Relaxed surfaces of Fr2AgBiBr6 (Fm-3m)

Miller indices refer to the conventional cell with roughly a = 11.2 Å. A slab's termination, or an adsorbate's site, needn't be the most stable one. Unless it was free, the lattice is the bulk crystal's, which may come from another functional.

A (111) slab (4 Ag, 4 Bi, 24 Br and 8 Fr atoms), relaxed in r2SCAN:
40
Lattice="8.0481 0 0 0 13.9398 0 0 0 29.8425" pbc="T T F"
Br 0 11.324 9.54
Br 2.112 1.391 9.572
Br 5.936 1.391 9.572
Ag 0 13.852 9.861
Fr 0 4.743 10.147
Br 4.024 4.78 10.091
Br 2.032 8.033 10.083
Br 6.016 8.033 10.083
Fr 4.024 11.434 10.211
Bi 4.024 2.437 11.488
Bi 0 9.172 11.559
Br 1.96 3.425 13.21
Br 6.088 3.425 13.21
Br 4.024 13.911 13.169
Br 0 6.954 13.338
Fr 4.024 7.01 13.321
Br 1.985 10.545 13.287
Br 6.063 10.545 13.287
Fr 0 13.911 13.614
Ag 4.024 11.654 14.848
Ag 0 4.609 14.995
Fr 4.024 2.352 16.228
Fr 0 9.253 16.521
Br 4.024 9.309 16.505
Br 2.039 5.718 16.556
Br 6.009 5.718 16.556
Br 2.064 12.838 16.632
Br 5.984 12.838 16.632
Br 0 2.352 16.674
Bi 4.024 7.091 18.283
Bi 0 13.826 18.355
Fr 0 4.829 19.632
Fr 4.024 11.52 19.695
Br 1.992 8.23 19.76
Br 6.056 8.23 19.76
Br 0 11.483 19.752
Ag 4.024 2.411 19.982
Br 1.912 0.933 20.27
Br 6.136 0.933 20.27
Br 4.024 4.939 20.303

A (111) slab (2 Ag, 2 Bi, 12 Br and 4 Fr atoms), relaxed in r2SCAN with the first 10 atoms held:
20
Lattice="8.0481 0 0 -4.0241 6.9699 0 0 0 28.2097" pbc="T T F"
Bi 4.024 2.323 11.636
Fr 0 0 13.278
Br -2 3.492 13.288
Br 2 3.492 13.288
Br 0 6.956 13.288
Ag 0 4.647 14.921
Br 0 2.337 16.554
Fr 4.024 2.323 16.564
Br -2 5.801 16.554
Br 2 5.801 16.554
Br 2.199 1.27 9.59
Br 5.849 1.27 9.59
Br 4.024 4.43 9.59
Ag 0 0 9.757
Fr 0 4.647 10.225
Bi 0 0 18.483
Fr 0 4.647 19.649
Br 2.029 1.171 19.89
Br 6.019 1.171 19.89
Br 4.024 4.627 19.89

A (110) slab (3 Ag, 3 Bi, 18 Br and 6 Fr atoms), relaxed in r2SCAN:
30
Lattice="8.0481 0 0 0 11.3818 0 0 0 28.7967" pbc="T T F"
Br 1.963 0 8.358
Br 6.085 0 8.358
Bi 4.024 0 10.128
Br 4.024 2.987 10.234
Br 4.024 8.394 10.234
Fr 0 2.56 10.535
Fr 0 8.822 10.535
Ag 4.024 5.691 10.567
Br 1.935 5.691 12.305
Br 6.113 5.691 12.305
Br 2.036 0 12.411
Br 6.013 0 12.411
Ag 0 0 14.398
Fr 4.024 2.705 14.398
Br 0 2.843 14.398
Bi 0 5.691 14.398
Br 0 8.539 14.398
Fr 4.024 8.676 14.398
Br 2.036 0 16.385
Br 6.013 0 16.385
Br 1.935 5.691 16.492
Br 6.113 5.691 16.492
Ag 4.024 5.691 18.23
Fr 0 2.56 18.262
Fr 0 8.822 18.262
Br 4.024 2.987 18.562
Br 4.024 8.394 18.562
Bi 4.024 0 18.669
Br 1.963 0 20.439
Br 6.085 0 20.439

A (100) slab (3 Ag, 3 Bi, 18 Br and 6 Fr atoms), relaxed in r2SCAN with the first 10 atoms held:
30
Lattice="8.0481 0 0 0 8.0481 0 0 0 30.9445" pbc="T T F"
Bi 0 0 14.041
Br 2.024 2.024 14.041
Br 6.024 2.024 14.041
Ag 4.024 4.024 14.041
Br 2.024 6.024 14.041
Br 6.024 6.024 14.041
Br 0 0 16.904
Fr 4.024 0 16.886
Fr 0 4.024 16.886
Br 4.024 4.024 16.869
Br 2.007 2.007 8.41
Br 6.041 2.007 8.41
Bi 4.024 4.024 8.378
Br 2.007 6.041 8.41
Br 6.041 6.041 8.41
Ag 0 0 8.456
Fr 4.024 0 11.06
Fr 0 4.024 11.06
Br 4.024 4.024 11.087
Br 0 0 11.217
Br 2.005 2.005 19.668
Br 6.043 2.005 19.668
Bi 4.024 4.024 19.725
Br 2.005 6.043 19.668
Br 6.043 6.043 19.668
Ag 0 0 20.007
Fr 4.024 0 22.207
Fr 0 4.024 22.207
Br 4.024 4.024 22.613
Br 0 0 22.689

A (311) slab (3 Ag, 3 Bi, 18 Br and 6 Fr atoms), relaxed in r2SCAN with the first 10 atoms held:
30
Lattice="8.0481 0 0 -4.0241 13.3463 0 0 0 26.1425" pbc="T T F"
Br 2 1.809 11.782
Br 6.048 1.809 11.782
Br 0 8.486 11.803
Fr 4.024 8.493 11.787
Bi 4.024 3.64 12.645
Br 2 5.471 13.508
Br 6.048 5.471 13.508
Fr 0 12.133 13.503
Br 4.024 12.14 13.487
Ag 0 7.28 14.361
Br 0 1.72 8.043
Br -1.974 7.708 8.562
Br 1.974 7.708 8.562
Fr 4.024 1.145 8.704
Bi 0 9.423 9.255
Ag 4.024 13.119 9.677
Br 4.024 4.758 10.136
Fr 0 4.74 10.16
Br -1.962 11.489 10.253
Br 1.962 11.489 10.253
Fr 0 2.634 15.134
Br -2.001 9.216 15.143
Br 2.001 9.216 15.143
Br 4.024 2.808 15.58
Bi 4.024 11.014 15.886
Fr 4.024 6.316 16.622
Ag 4.024 0.491 16.712
Br 0 6.045 16.761
Br -2.267 12.841 17.269
Br 2.267 12.841 17.269
